Relaxed structures from a DFT study of an O vacancy near the interface of amorphous Al2O3 on amorphous InGaZnO4

They can include metastable forms and reference structures, such as a clean host or a free molecule. Learned potentials proposed many of the starting structures, and made any amorphous part.

A periodic cell (Al52Ga20In20O157Zn20), relaxed in r2SCAN:
269
Lattice="11 0 0 0 11 0 0 0 25.6374" pbc="T T T"
O 7.534 9.518 0.222
O 0.295 9.895 0.212
Ga 8.282 3.719 0.337
In 2.505 3.888 0.506
Zn 3.555 0.567 0.734
O 5.673 7.195 0.668
Zn 7.052 0.339 0.781
Ga 5.755 5.3 1.001
In 9.39 9.075 0.995
In 3.555 7.502 1.095
O 1.383 7.707 1.144
O 5.9 3.248 1.169
O 8.94 5.285 1.151
In 10.935 6.126 1.228
O 3.86 5.298 1.377
Zn 10.955 2.861 1.648
O 0.389 0.937 1.719
O 3.066 2.194 1.714
O 9.033 2.599 1.652
O 3.35 9.853 1.697
Zn 1.446 9.621 1.84
O 0.922 4.432 2.156
O 8.776 10.591 2.397
O 6.083 0.562 2.509
O 9.543 7.583 2.513
Ga 5.934 2.388 2.749
O 6.281 5.475 2.839
Zn 8.418 5.804 2.997
Ga 10.345 0.259 3.051
O 4.11 7.557 3.127
Zn 4.289 4.809 3.281
Ga 2.881 2.058 3.532
O 0.378 9.704 3.519
Zn 8.952 2.856 3.559
In 4.144 9.768 3.638
O 0.816 6.646 3.675
O 4.562 2.909 3.922
Ga 10.591 7.991 3.995
O 7.121 2.852 4.093
O 9.778 4.547 4.131
Ga 0.868 4.782 4.069
In 7.325 10.728 4.058
In 5.951 7.096 4.232
O 1.474 2.937 4.298
Zn 2.601 7.077 4.272
O 5.984 9.182 4.328
O 2.968 0.423 4.39
O 10.011 1.365 4.489
O 2.933 5.183 4.579
O 7.905 6.57 4.92
Zn 1.539 10.214 5.076
O 2.843 8.782 5.15
O 8.691 9.864 5.369
Ga 5.956 2.588 5.611
Zn 0.278 2.601 5.748
O 6.586 0.84 5.765
O 10.52 7.983 5.811
In 8.759 4.752 5.975
O 0.746 4.854 6.095
O 5.014 6.7 6.087
In 9.643 0.386 6.404
In 2.782 4.158 6.438
In 8.499 8.033 6.48
O 4.296 2.508 6.561
O 6.923 3.891 6.736
O 0.659 10.702 6.706
Zn 2.989 0.971 6.9
O 9.68 2.795 6.931
Zn 0.261 6.529 6.876
In 3.855 8.21 6.919
O 1.624 2.462 7.187
O 4.179 10.349 7.226
Zn 5.692 5.401 7.336
O 9.227 6.171 7.484
O 1.707 7.692 7.645
In 6.352 10.789 7.567
O 6.986 8.752 7.717
Ga 0.791 9.325 7.939
O 8.405 0.424 8.067
O 4.035 4.591 8.111
In 8.02 2.546 8.398
O 6.069 1.855 8.622
Ga 4.422 2.735 8.562
In 0.19 3.145 8.728
O 10.125 9.098 8.73
O 3.384 1.157 9.021
O 4.258 8.27 9.003
Zn 8.339 5.589 9.179
O 6.236 5.924 9.182
Ga 3.898 10.205 9.16
O 2.001 9.799 9.323
O 10.908 1.221 9.497
O 9.222 3.872 9.523
Zn 2.267 7.612 9.596
In 6.364 8.163 9.653
O 5.716 10.362 9.74
Zn 1.658 0.638 9.945
O 1.649 3.942 9.966
In 9.385 10.93 9.959
Ga 4.759 5.267 10.226
Ga 10.017 7.962 10.237
O 8.316 7.186 10.324
O 4.536 3.405 10.382
O 0.511 6.953 10.415
Zn 6.127 1.199 10.53
O 8.067 1.485 10.53
O 3.286 6.397 10.682
Ga 2.852 3.047 11.161
O 9.811 9.433 11.381
O 2.152 1.426 11.619
In 1.177 5.336 11.604
In 9.143 2.817 11.71
O 3.4 9.323 11.792
O 5.489 5.918 11.916
Ga 4.26 7.49 11.931
Zn 7.557 6.309 12.038
O 5.92 8.487 11.969
O 5.222 1.195 12.209
O 10.915 3.68 12.207
O 8.138 4.544 12.392
Zn 4.992 10.31 12.397
O 2.816 4.266 12.512
O 10.109 1.075 12.767
Ga 0.941 1.263 12.987
Ga 9.82 8.977 13.165
O 8.33 7.766 13.274
Ga 2.3 9.088 13.282
Zn 4.363 4.921 13.372
O 0.563 8.268 13.44
O 3.3 7.316 13.471
O 0.548 5.603 13.647
Ga 5.915 2.035 13.653
O 7.773 2.179 13.729
Ga 6.705 8.453 13.778
O 1.562 10.752 13.847
O 5.865 3.846 13.976
Al 0.037 3.971 14.005
Al 7.749 4.052 14.041
O 6.253 10.201 14.064
O 0.998 2.514 14.303
Al 0.644 6.972 14.665
O 9.519 9.947 14.671
In 9.309 1.077 14.782
O 9.438 3.774 14.832
O 7.479 5.573 15.027
O 3.132 9.225 15.065
O 5.745 7.606 15.218
O 4.142 5.688 15.328
Al 3.666 7.501 15.297
O 5.316 1.456 15.351
Al 1.963 10.445 15.584
O 1.998 6.769 15.725
O 10.23 7.242 15.661
Al 6.186 10.941 15.664
O 3.079 3.395 15.823
Al 5.838 5.684 15.812
Al 8.654 6.496 16.042
Al 1.415 2.513 16.059
O 0.677 4.256 16.11
Al 2.468 5.044 16.074
O 7.82 0.331 16.217
Al 9.857 8.981 16.153
O 2.26 0.988 16.291
Al 4.606 2.759 16.397
O 8.19 8.242 16.364
O 0.528 9.661 16.355
O 10.552 1.867 16.468
Al 9.846 3.575 16.657
O 5.762 4.092 16.755
O 5.545 9.755 16.792
Al 6.517 8.215 16.925
O 8.091 2.808 17.242
O 8.939 5.142 17.184
O 3.973 7.669 17.288
O 6.652 6.382 17.36
Al 7.292 4.321 17.61
O 2.771 10.18 17.725
Al 7.906 1.154 17.774
O 2.543 5.212 17.849
O 4.316 1.934 17.92
Al 4.218 9.309 17.857
Al 2.658 1.055 18.134
O 1.556 2.568 18.06
Al 1.037 9.594 18.059
Al 2.748 6.878 18.326
O 10.332 3.508 18.497
O 10.177 9.094 18.475
Al 10.899 1.784 18.633
Al 1.165 4.302 18.612
O 1.386 7.956 18.558
O 6.497 0.534 18.654
O 6.744 8.496 18.711
O 0.874 0.196 18.833
O 9.332 0.808 18.751
O 0.129 5.749 18.869
Al 7.208 6.781 19.138
Al 9.468 5.045 19.195
Al 10.704 7.438 19.244
O 7.469 4.741 19.324
O 8.95 6.836 19.316
Al 5.129 1.518 19.471
O 4.568 9.347 19.647
Al 9.493 10.288 19.634
Al 6.396 9.968 19.791
O 3.352 0.904 19.893
O 3.462 6.744 19.946
O 1.877 4.244 20.336
O 5.952 6.389 20.347
O 0.454 1.909 20.453
O 5.989 2.805 20.467
O 8.01 10.16 20.509
Al 0.988 0.196 20.716
Al 4.85 7.767 20.745
Al 6.159 4.625 20.78
O 5.58 0.354 20.884
O 9.775 4.711 20.929
O 2.092 9.764 20.858
O 0.114 7.484 20.977
Al 3.778 10.492 20.954
Al 2.951 5.473 21.052
O 10.464 10.345 21.067
Al 1.298 3.006 21.474
O 6.21 8.772 21.473
O 4.377 4.577 21.65
Al 6.59 1.66 21.834
Al 0.053 5.79 21.793
Al 1.673 8.169 21.759
O 3.617 8.224 22.018
O 1.82 6.277 22.149
Al 7.594 9.621 22.142
O 8.262 2.346 22.253
O 7.197 4.864 22.288
Al 8.881 4.199 22.383
O 1.01 0.453 22.544
O 2.687 2.465 22.516
O 0.425 3.977 22.636
O 3.885 10.942 22.776
Al 4.138 3.38 22.942
Al 10.619 10.228 22.863
O 6.986 0.103 23.02
O 9.067 9.081 22.996
O 9.774 5.944 23.071
O 5.599 2.392 23.152
Al 2.479 0.855 23.317
O 0.772 8.835 23.27
O 5.026 6.429 23.634
Al 4.142 7.898 23.643
Al 6.593 5.774 23.688
Al 9.277 7.461 23.759
Al 5.357 10.833 23.786
Al 8.716 1.73 23.868
O 10.005 0.532 24.185
O 9.315 3.546 24.216
O 7.575 7.185 24.207
Al 0.094 3.952 24.334
O 5.338 9.12 24.261
O 4.05 3.472 24.72
O 2.83 8.026 24.788
O 2.172 0.552 24.988
Al 5.701 2.612 25.047
Al 1.038 8.363 25.008
O 6.716 4.627 25.068
O 7.514 1.963 25.177
O 0.982 5.169 25.22
O 10.266 7.637 25.227
Al 6.54 8.241 25.214
O 5.211 0.799 25.289
O 0.588 2.582 25.346
Al 0.451 0.734 25.491

A periodic cell (Al52Ga20In20O157Zn20), relaxed in r2SCAN:
269
Lattice="11 0 0 0 11 0 0 0 25.6374" pbc="T T T"
O 7.571 9.481 0.231
O 0.281 9.916 0.248
Ga 8.294 3.759 0.342
In 2.563 3.951 0.501
Zn 6.954 0.26 0.693
Zn 3.549 0.555 0.689
O 5.722 7.179 0.695
Ga 5.688 5.288 1.101
O 8.948 5.332 1.149
In 3.572 7.505 1.083
O 1.384 7.716 1.142
In 9.408 9.084 1.065
O 5.851 3.228 1.189
In 10.934 6.143 1.19
O 3.833 5.383 1.315
O 9.074 2.66 1.636
O 3.346 9.821 1.594
O 0.409 0.97 1.749
O 3.086 2.216 1.655
Zn 10.981 2.894 1.657
Zn 1.469 9.634 1.853
O 0.919 4.477 2.201
O 5.85 0.319 2.369
O 8.794 10.606 2.461
Ga 5.821 2.147 2.612
O 9.648 7.55 2.559
O 6.366 5.503 2.909
Zn 8.464 5.795 3.039
Ga 10.369 0.297 3.093
O 4.27 7.688 3.087
Ga 2.843 2.043 3.449
Zn 8.872 2.877 3.546
O 0.405 9.726 3.517
In 4.277 9.875 3.485
O 1.055 6.716 3.739
O 7.155 2.138 3.895
O 4.596 2.701 3.925
Zn 4.962 4.694 4.04
Ga 1.3 4.872 4.007
Ga 10.741 7.98 3.999
In 7.375 10.929 4.127
O 2.927 0.373 4.151
In 6.042 7.308 4.234
O 9.381 4.538 4.315
Zn 2.879 7.112 4.308
O 1.61 3.002 4.37
O 6.055 9.358 4.394
O 10.096 1.438 4.505
O 3.176 5.177 4.618
O 7.9 6.802 5.01
Zn 1.619 10.226 5.034
O 2.954 8.854 5.122
O 8.746 10.039 5.475
Ga 5.676 2.396 5.552
Zn 0.138 2.91 5.677
O 6.106 4.228 5.717
O 10.605 8.076 5.803
O 6.468 0.811 5.911
O 0.818 4.898 5.945
In 8.276 4.872 6.071
O 4.993 6.869 6.05
In 2.753 4.068 6.446
In 9.78 0.484 6.505
O 4.104 2.355 6.633
In 8.601 8.195 6.551
O 0.84 10.726 6.741
Zn 0.212 6.502 6.79
In 3.855 8.324 6.935
Zn 2.72 0.917 7.149
O 9.801 2.555 7.068
O 1.505 2.519 7.216
Zn 5.54 5.45 7.248
O 4.119 10.389 7.355
O 9.291 6.29 7.473
O 1.737 7.659 7.61
In 6.343 10.815 7.692
O 7.012 8.795 7.779
Ga 0.811 9.273 7.907
O 8.402 0.432 8.132
O 3.989 4.558 8.104
In 8.052 2.63 8.388
O 6.065 1.922 8.613
Ga 4.37 2.7 8.575
O 10.118 9.062 8.635
In 0.208 3.04 8.817
O 4.275 8.262 9.045
O 3.324 1.148 9.147
Zn 8.348 5.524 9.06
O 6.173 5.912 9.096
Ga 3.886 10.176 9.272
O 1.974 9.723 9.354
O 10.943 1.115 9.579
O 9.343 3.869 9.601
Zn 2.237 7.555 9.562
In 6.361 8.107 9.645
O 5.705 10.401 9.819
O 1.672 3.898 10.001
In 9.325 10.946 9.989
Zn 1.644 0.493 10.121
Ga 9.987 7.918 10.14
Ga 4.735 5.253 10.186
O 8.297 7.12 10.262
O 4.535 3.394 10.384
O 0.479 6.918 10.381
Zn 6.11 1.306 10.539
O 8.05 1.537 10.548
O 3.258 6.378 10.674
Ga 2.867 3.014 11.195
O 9.767 9.387 11.304
In 1.171 5.308 11.591
O 2.175 1.403 11.697
In 9.166 2.842 11.711
O 3.413 9.357 11.765
O 5.486 5.919 11.863
Ga 4.254 7.493 11.894
O 5.924 8.476 11.941
Zn 7.565 6.295 12.002
O 5.216 1.221 12.219
O 10.948 3.646 12.245
Zn 5.042 10.321 12.345
O 8.146 4.548 12.399
O 2.825 4.259 12.526
O 10.099 1.052 12.755
Ga 0.922 1.259 13.021
Ga 9.819 8.966 13.103
O 8.326 7.762 13.229
Ga 2.318 9.113 13.275
Zn 4.377 4.928 13.353
O 3.315 7.347 13.447
O 0.569 8.278 13.393
O 0.54 5.611 13.619
Ga 5.916 2.047 13.665
O 7.771 2.185 13.742
Ga 6.707 8.445 13.761
O 1.548 10.742 13.871
O 5.871 3.861 13.974
Al 0.056 3.98 14.044
Al 7.756 4.057 14.045
O 6.261 10.196 14.047
O 0.988 2.5 14.329
Al 0.649 6.984 14.624
O 9.507 9.942 14.607
In 9.306 1.078 14.776
O 9.436 3.776 14.837
O 7.483 5.582 15.023
O 3.134 9.228 15.063
O 5.752 7.61 15.206
O 4.146 5.696 15.31
Al 3.671 7.506 15.284
O 5.321 1.458 15.357
O 10.226 7.243 15.612
Al 1.964 10.438 15.612
O 1.998 6.774 15.69
Al 6.189 10.936 15.652
O 3.081 3.402 15.824
Al 5.841 5.688 15.807
Al 8.659 6.495 16.038
Al 1.419 2.519 16.072
O 0.674 4.267 16.066
Al 2.466 5.053 16.06
Al 9.85 8.98 16.075
O 7.827 0.32 16.21
O 2.259 0.992 16.297
Al 4.604 2.762 16.403
O 8.2 8.247 16.355
O 0.498 9.665 16.357
O 10.545 1.87 16.478
Al 9.832 3.574 16.66
O 5.761 4.099 16.754
O 5.543 9.754 16.781
Al 6.525 8.22 16.922
O 8.084 2.808 17.241
O 8.938 5.146 17.183
O 3.971 7.666 17.277
O 6.656 6.39 17.355
Al 7.29 4.324 17.615
O 2.753 10.167 17.698
Al 7.905 1.15 17.77
O 2.527 5.221 17.836
Al 4.21 9.309 17.844
O 4.311 1.938 17.922
Al 2.648 1.054 18.136
O 1.553 2.583 18.053
Al 1.009 9.59 18.069
Al 2.749 6.88 18.327
O 10.33 3.517 18.494
O 10.195 9.1 18.536
O 6.493 0.533 18.646
Al 10.894 1.789 18.627
Al 1.165 4.309 18.63
O 1.386 7.952 18.552
O 6.748 8.502 18.706
O 0.882 0.207 18.826
O 9.329 0.811 18.753
O 0.128 5.752 18.887
Al 7.21 6.787 19.139
Al 9.467 5.05 19.209
O 7.474 4.746 19.326
O 8.95 6.839 19.322
Al 10.705 7.444 19.264
Al 5.128 1.52 19.47
O 4.56 9.347 19.635
Al 9.486 10.298 19.651
Al 6.389 9.971 19.79
O 3.347 0.899 19.885
O 3.465 6.742 19.943
O 1.882 4.247 20.341
O 5.957 6.393 20.347
O 0.453 1.92 20.442
O 5.997 2.807 20.46
O 8 10.17 20.513
Al 0.981 0.205 20.715
Al 4.849 7.767 20.744
Al 6.161 4.63 20.79
O 5.574 0.357 20.879
O 9.773 4.715 20.943
O 2.08 9.765 20.856
Al 3.769 10.487 20.946
O 0.115 7.487 20.996
Al 2.953 5.479 21.058
O 10.453 10.368 21.081
Al 1.298 3.005 21.477
O 6.204 8.779 21.465
O 4.382 4.582 21.642
Al 6.599 1.662 21.831
Al 0.057 5.793 21.809
Al 1.669 8.179 21.776
O 3.618 8.23 22.017
Al 7.591 9.619 22.142
O 1.825 6.281 22.157
O 8.269 2.346 22.265
O 7.193 4.862 22.307
Al 8.879 4.202 22.396
O 1.004 0.476 22.535
O 2.696 2.464 22.502
O 0.432 3.975 22.644
O 3.873 10.935 22.766
Al 4.145 3.379 22.925
Al 10.613 10.248 22.874
O 6.979 0.101 23.014
O 9.062 9.084 22.998
O 5.615 2.41 23.136
O 9.788 5.95 23.09
Al 2.474 0.861 23.311
O 0.768 8.86 23.282
O 5.028 6.431 23.638
Al 4.146 7.9 23.646
Al 6.585 5.754 23.725
Al 9.278 7.469 23.772
Al 5.349 10.821 23.76
Al 8.714 1.738 23.889
O 10.006 0.54 24.195
O 9.313 3.555 24.224
O 7.582 7.164 24.207
Al 0.099 3.943 24.341
O 5.358 9.115 24.269
O 4.057 3.476 24.695
O 2.826 8.042 24.775
O 2.15 0.546 24.973
Al 5.716 2.648 25.032
Al 1.042 8.394 25.023
O 6.697 4.601 25.11
O 5.199 0.813 25.241
O 7.507 1.954 25.195
O 0.983 5.161 25.23
O 10.262 7.665 25.241
Al 6.558 8.214 25.223
O 0.584 2.586 25.36
Al 0.446 0.749 25.514

A periodic cell (Al52Ga20In20O157Zn20, charge +1, net moment 1 μB), relaxed in r2SCAN:
269
Lattice="11 0 0 0 11 0 0 0 25.6374" pbc="T T T"
O 7.524 9.516 0.244
O 0.287 9.895 0.227
Ga 8.283 3.715 0.337
In 2.506 3.887 0.502
Zn 3.547 0.572 0.725
O 5.676 7.202 0.69
Zn 7.016 0.336 0.765
Ga 5.755 5.305 1.002
In 9.384 9.074 0.997
In 3.556 7.499 1.093
O 5.899 3.251 1.178
O 8.941 5.277 1.168
In 10.932 6.124 1.218
O 1.384 7.705 1.155
O 3.859 5.298 1.383
Zn 10.954 2.863 1.641
O 0.394 0.94 1.729
O 3.063 2.195 1.719
O 9.033 2.592 1.659
O 3.348 9.868 1.711
Zn 1.448 9.621 1.839
O 0.911 4.434 2.171
O 8.789 10.573 2.428
O 6.094 0.563 2.525
O 9.545 7.581 2.521
Ga 5.948 2.392 2.755
O 6.279 5.476 2.849
Zn 8.415 5.807 2.998
Ga 10.357 0.256 3.057
O 4.112 7.568 3.128
Zn 4.286 4.798 3.275
Ga 2.891 2.054 3.533
O 0.389 9.701 3.53
Zn 8.961 2.851 3.557
In 4.147 9.772 3.64
O 0.82 6.647 3.699
O 4.572 2.907 3.925
Ga 10.595 7.993 3.995
O 7.132 2.862 4.105
Ga 0.87 4.784 4.075
In 7.334 10.716 4.059
O 9.78 4.535 4.153
In 5.947 7.098 4.225
O 1.506 2.95 4.325
Zn 2.607 7.082 4.268
O 5.982 9.184 4.347
O 2.976 0.427 4.409
O 10.028 1.36 4.503
O 2.947 5.192 4.584
O 7.902 6.57 4.923
Zn 1.544 10.213 5.08
O 2.85 8.783 5.157
O 8.687 9.863 5.389
Ga 5.974 2.583 5.617
Zn 0.279 2.598 5.745
O 6.626 0.842 5.777
O 10.513 7.979 5.812
In 8.754 4.751 5.976
O 0.75 4.848 6.108
O 5.032 6.709 6.09
In 9.639 0.386 6.414
In 2.787 4.132 6.413
In 8.501 8.027 6.485
O 4.316 2.493 6.553
O 6.934 3.896 6.746
O 0.649 10.694 6.7
Zn 3.013 0.968 6.891
O 9.683 2.776 6.932
Zn 0.275 6.533 6.862
In 3.868 8.214 6.915
O 1.631 2.448 7.181
O 4.199 10.349 7.217
Zn 5.683 5.402 7.345
O 9.224 6.163 7.479
O 1.712 7.699 7.64
In 6.37 10.783 7.568
O 6.998 8.742 7.726
Ga 0.796 9.33 7.944
O 8.416 0.417 8.082
O 4.027 4.579 8.075
In 8.033 2.539 8.413
O 6.081 1.865 8.623
Ga 4.431 2.742 8.557
In 0.197 3.141 8.723
O 10.134 9.103 8.735
O 3.402 1.155 9.01
O 4.272 8.275 8.992
Zn 8.35 5.592 9.19
O 6.239 5.918 9.187
Ga 3.914 10.206 9.154
O 2.016 9.803 9.313
O 10.929 1.206 9.458
O 9.235 3.879 9.504
Zn 2.276 7.602 9.588
In 6.369 8.162 9.664
O 5.738 10.364 9.718
Zn 1.68 0.64 9.941
O 1.636 3.957 9.958
In 9.407 10.943 9.981
Ga 10.022 7.97 10.242
Ga 4.784 5.274 10.264
O 8.321 7.193 10.318
O 4.529 3.419 10.371
O 0.512 6.953 10.403
Zn 6.139 1.194 10.529
O 8.081 1.498 10.524
O 3.311 6.41 10.673
Ga 2.844 3.069 11.156
O 9.806 9.438 11.382
O 2.151 1.444 11.605
In 1.148 5.337 11.611
In 9.136 2.808 11.752
O 3.406 9.335 11.785
O 5.5 5.929 11.934
Ga 4.266 7.503 11.933
O 5.928 8.496 11.949
Zn 7.57 6.326 12.058
O 5.228 1.2 12.195
O 10.915 3.671 12.223
O 8.138 4.555 12.384
Zn 4.981 10.319 12.418
O 2.812 4.292 12.5
O 10.11 1.054 12.749
Ga 0.94 1.267 12.978
Ga 9.824 8.999 13.177
O 8.333 7.787 13.267
Ga 2.301 9.093 13.278
Zn 4.353 4.931 13.39
O 0.562 8.278 13.43
O 3.3 7.326 13.464
Ga 5.917 2.041 13.644
O 0.516 5.622 13.636
O 7.779 2.184 13.699
Ga 6.708 8.463 13.782
O 1.571 10.759 13.834
O 5.866 3.85 13.963
Al 0.043 3.982 14.038
Al 7.743 4.065 14.037
O 6.245 10.209 14.059
O 0.994 2.506 14.298
Al 0.634 6.985 14.662
O 9.521 9.96 14.685
In 9.311 1.086 14.784
O 9.424 3.765 14.83
O 7.479 5.591 15.016
O 3.138 9.236 15.055
O 5.743 7.618 15.212
O 5.313 1.466 15.339
O 4.144 5.699 15.323
Al 3.665 7.512 15.296
Al 1.969 10.456 15.576
O 1.996 6.776 15.71
O 10.228 7.256 15.668
Al 6.178 10.95 15.663
O 3.078 3.406 15.812
Al 5.84 5.7 15.813
Al 8.649 6.51 16.045
Al 1.417 2.519 16.053
O 0.669 4.265 16.055
Al 2.463 5.053 16.067
O 7.812 0.348 16.209
Al 9.86 8.993 16.178
O 2.266 0.997 16.285
O 0.54 9.668 16.346
Al 4.605 2.77 16.391
O 8.185 8.257 16.359
O 10.551 1.875 16.466
Al 9.832 3.576 16.658
O 5.765 4.103 16.744
O 5.542 9.763 16.79
Al 6.518 8.227 16.927
O 8.088 2.815 17.246
O 8.935 5.148 17.179
O 3.966 7.676 17.285
O 6.653 6.394 17.356
Al 7.288 4.329 17.612
O 2.777 10.192 17.722
Al 7.901 1.161 17.774
O 2.527 5.219 17.841
O 4.32 1.948 17.914
Al 4.218 9.315 17.859
O 1.555 2.581 18.049
Al 1.045 9.605 18.05
Al 2.662 1.066 18.129
Al 2.743 6.883 18.327
O 10.169 9.103 18.447
O 10.335 3.518 18.49
Al 10.898 1.79 18.626
Al 1.167 4.306 18.631
O 1.384 7.967 18.556
O 6.494 0.541 18.654
O 9.331 0.813 18.745
O 6.739 8.505 18.712
O 0.874 0.202 18.828
O 0.131 5.755 18.876
Al 7.206 6.79 19.14
Al 9.467 5.055 19.193
Al 10.704 7.446 19.239
O 7.466 4.754 19.323
O 8.95 6.847 19.308
Al 5.129 1.531 19.469
Al 9.49 10.291 19.624
O 4.566 9.355 19.65
Al 6.393 9.978 19.792
O 3.354 0.918 19.888
O 3.458 6.746 19.945
O 1.882 4.245 20.343
O 0.454 1.915 20.447
O 5.952 6.4 20.352
O 5.987 2.817 20.47
O 8.01 10.164 20.507
Al 0.984 0.2 20.711
Al 4.846 7.775 20.745
Al 6.159 4.636 20.785
O 5.58 0.366 20.887
O 9.77 4.721 20.927
O 2.096 9.774 20.863
Al 3.779 10.508 20.95
O 0.11 7.497 20.975
Al 2.95 5.48 21.06
O 10.464 10.342 21.058
Al 1.294 3.006 21.478
O 6.204 8.783 21.481
O 4.377 4.589 21.664
Al 6.589 1.672 21.834
Al 0.046 5.801 21.788
Al 1.672 8.175 21.759
O 3.611 8.214 22.023
Al 7.594 9.628 22.14
O 1.81 6.279 22.15
O 8.262 2.354 22.258
O 7.198 4.869 22.295
Al 8.884 4.202 22.384
O 1 0.461 22.541
O 2.682 2.469 22.525
O 0.409 3.971 22.636
O 3.883 10.946 22.776
Al 4.135 3.383 22.944
Al 10.616 10.229 22.856
O 6.991 0.112 23.026
O 9.065 9.085 22.999
O 9.775 5.947 23.076
O 5.597 2.394 23.158
Al 2.471 0.854 23.315
O 0.769 8.841 23.274
Al 4.141 7.905 23.648
Al 6.595 5.777 23.694
O 5.029 6.438 23.67
Al 9.276 7.465 23.76
Al 5.356 10.839 23.781
Al 8.707 1.724 23.87
O 10.002 0.532 24.193
O 9.312 3.545 24.231
O 7.578 7.187 24.22
Al 0.091 3.949 24.334
O 5.335 9.129 24.27
O 4.05 3.474 24.727
O 2.829 8.036 24.798
O 2.164 0.544 24.987
Al 5.701 2.62 25.048
Al 1.035 8.368 25.01
O 6.716 4.629 25.078
O 7.51 1.965 25.185
O 0.982 5.164 25.226
O 10.264 7.638 25.234
Al 6.535 8.24 25.218
O 5.21 0.801 25.295
O 0.591 2.582 25.353
Al 0.445 0.732 25.491
